Relaxed surfaces of TiCd2Te4 (I-4)

Miller indices refer to the conventional cell with roughly a = 6.2 Å, c = 12.1 Å. A slab's termination, or an adsorbate's site, needn't be the most stable one. Unless it was free, the lattice is the bulk crystal's, which may come from another functional.

A (001) slab (12 Cd, 24 Te and 6 Ti atoms), relaxed in r2SCAN+rVV10 with the first 24 atoms held:
42
Lattice="8.7813 0 0 0 8.7813 0 0 0 33.0798" pbc="T T F"
Te 2.331 0.225 12.015
Te 2.06 4.165 12.015
Te 6.722 4.616 12.015
Te 6.45 8.556 12.015
Cd 6.586 2.195 13.477
Cd 2.195 6.586 13.477
Te 0.225 2.06 14.938
Te 4.165 2.331 14.938
Te 4.616 6.45 14.938
Te 8.556 6.722 14.938
Ti 0 0 16.54
Cd 4.391 0 16.54
Cd 0 4.391 16.54
Ti 4.391 4.391 16.54
Te 6.722 0.225 18.142
Te 6.45 4.165 18.142
Te 2.331 4.616 18.142
Te 2.06 8.556 18.142
Cd 2.195 2.195 19.603
Cd 6.586 6.586 19.603
Te 4.616 2.06 21.065
Te 8.556 2.331 21.065
Te 0.225 6.45 21.065
Te 4.165 6.722 21.065
Te 4.456 1.89 8.713
Te 8.715 2.501 8.713
Te 0.345 6.563 8.801
Te 4.046 6.609 8.801
Cd 6.586 6.586 9.746
Cd 0.055 0.293 10.38
Cd 4.336 4.097 10.38
Ti 0.057 4.432 10.355
Ti 4.334 8.739 10.355
Cd 4.103 4.447 22.701
Ti 8.741 4.447 22.724
Cd 0.288 8.725 22.701
Ti 4.431 8.725 22.724
Cd 6.586 2.195 23.333
Te 6.612 4.735 24.281
Te 6.56 8.437 24.281
Te 2.498 0.066 24.365
Te 1.893 4.325 24.365

A (101) slab (6 Cd, 12 Te and 3 Ti atoms), relaxed in r2SCAN+rVV10 with the first 9 atoms held:
21
Lattice="6.2093 0 0 -3.1047 6.8683 0 0 0 30.7121" pbc="T T F"
Te -1.808 4.76 12.285
Cd 0 2.658 12.889
Te 4.72 0.412 13.777
Te 1.808 3.414 14.941
Ti 3.105 1.255 15.658
Te -1.616 6.108 16.091
Cd 0 3.987 17.043
Te 4.402 1.953 17.823
Cd 3.105 6.72 18.427
Te 4.072 3.407 7.956
Te 1.625 6.28 9.313
Cd -0.279 4.296 9.742
Ti 2.906 4.108 10.101
Te 1.351 1.967 10.471
Cd 3.131 0.049 11.605
Te 1.603 4.483 19.258
Te 1.769 0.736 20.438
Ti -0.099 5.336 21.153
Te 4.421 3.526 21.783
Cd 5.606 1.034 21.896
Te 1.3 5.836 23.236

A (112) slab (8 Cd, 16 Te and 4 Ti atoms), relaxed in r2SCAN+rVV10 with the first 10 atoms held:
28
Lattice="7.5374 0 0 0 8.7813 0 0 0 29.1298" pbc="T T F"
Ti 2.422 0 12.035
Cd 6.191 2.195 12.035
Cd 2.422 4.391 12.035
Te 6.231 6.45 14.488
Te 2.524 0.225 14.642
Te 5.969 2.331 14.854
Te 2.366 4.165 14.863
Cd 7.402 0 15.604
Ti 7.402 4.391 15.604
Cd 3.633 6.586 15.604
Te 3.5 2.706 7.404
Te 7.292 4.124 7.432
Te 3.838 6.778 7.351
Ti 4.966 4.568 8.415
Cd 1.542 5.824 8.604
Cd 4.055 0.434 8.8
Te 1.252 2.044 10.88
Te 5.082 4.593 11.075
Te 0.994 6.718 11.24
Te 4.939 8.53 11.346
Te 3.701 1.965 17.968
Te 0.045 4.677 18.24
Cd 4.832 4.397 18.444
Te 3.323 6.664 18.438
Te 7.446 8.415 18.414
Cd 0.994 2.109 18.483
Ti 4.898 8.704 19.208
Te 4.939 0.042 21.631
